K2AlGaSe4 (C2)

This crystal was derived from KGaSe2 (C2/c; itself a constructed crystal) by replacing 50% of the Ga by Al in an ordered pattern.

How was it computed?
The geometry is from PBEsol (GPAW, 500 eV cutoff) under symmetry constraints. Values from the hybrid HSE06 (VASP) and the machine-learned potential PET-OMat-S+D3(BJ) follow a separate relaxation.

Computing times, on virtual CPUs of a shared Intel Xeon server
Method | k-points | One run
PBEsol (GPAW) | 5×5×5 | 2 min on 2 CPUs
r2SCAN (VASP) | 5×5×5 | not given
SCAN+rVV10 (VASP) | 5×5×5 | not given
RS-DDH (VASP) | 3×3×3 | not given
HSE06 (VASP) | 3×3×3 | not given
PET-OMat-S+D3(BJ) | n/a | under 1 s on 1 CPU
One run is the wall time to compute the 8-atom cell from scratch, at fixed geometry with those k-points, plus any analysis of its bands, orbitals and charges, which differs between methods. One run of RS-DDH (VASP) leaves out the run for its permittivity. Semilocal runs correct the energies, forces and stresses of HSE06 (VASP) for a coarse k-mesh, and a single run's time leaves them out.

The HSE06 k-mesh is coarse, which can put its gap about 0.05 eV off.

Where are the atoms?
The crystal is monoclinic (C2). Its primitive cell in extended XYZ format, in Å:
8
Lattice="4.0899 -5.3535 0.0056 4.0899 5.3535 0.0056 -3.1383 0 5.319" pbc="T T T"
K 3.305 -3.983 1.335
K 1.736 3.969 3.995
Al 3.305 0.069 1.335
Ga 1.736 -0.067 3.995
Se 5.226 -1.27 0.76
Se -0.198 1.276 4.602
Se 1.385 -1.27 1.911
Se 3.67 1.276 3.388

K has 6 Se at 3.30 to 3.48 Å; Al has 4 Se at 2.41 Å; Ga has 4 Se at 2.43 Å.

What does the calculation predict?
Band gap (eV): PBEsol gives 2.47, HSE06 gives 3.58
Formation energy (eV/atom): PBEsol gives −1.005, HSE06 gives −1.175, PET-OMat-S+D3(BJ) gives −1.028
Volume per atom (Å³): PBEsol gives 29.14, HSE06 gives 31.08, PET-OMat-S+D3(BJ) gives 28.73
Bulk modulus (GPa): PBEsol gives 17, PET-OMat-S+D3(BJ) gives 19
Harmonic-mean electron mass (m_e): PBEsol gives 0.259, HSE06 gives 0.279
Harmonic-mean hole mass (m_e): PBEsol gives 1.03, HSE06 gives 1.27

In PBEsol the valence edge is mainly Se p; the conduction edge is mainly Se s, Ga s and Se p.

What is known of its stability?
At 0 K, PBEsol finds no imaginary vibration at the zone centre.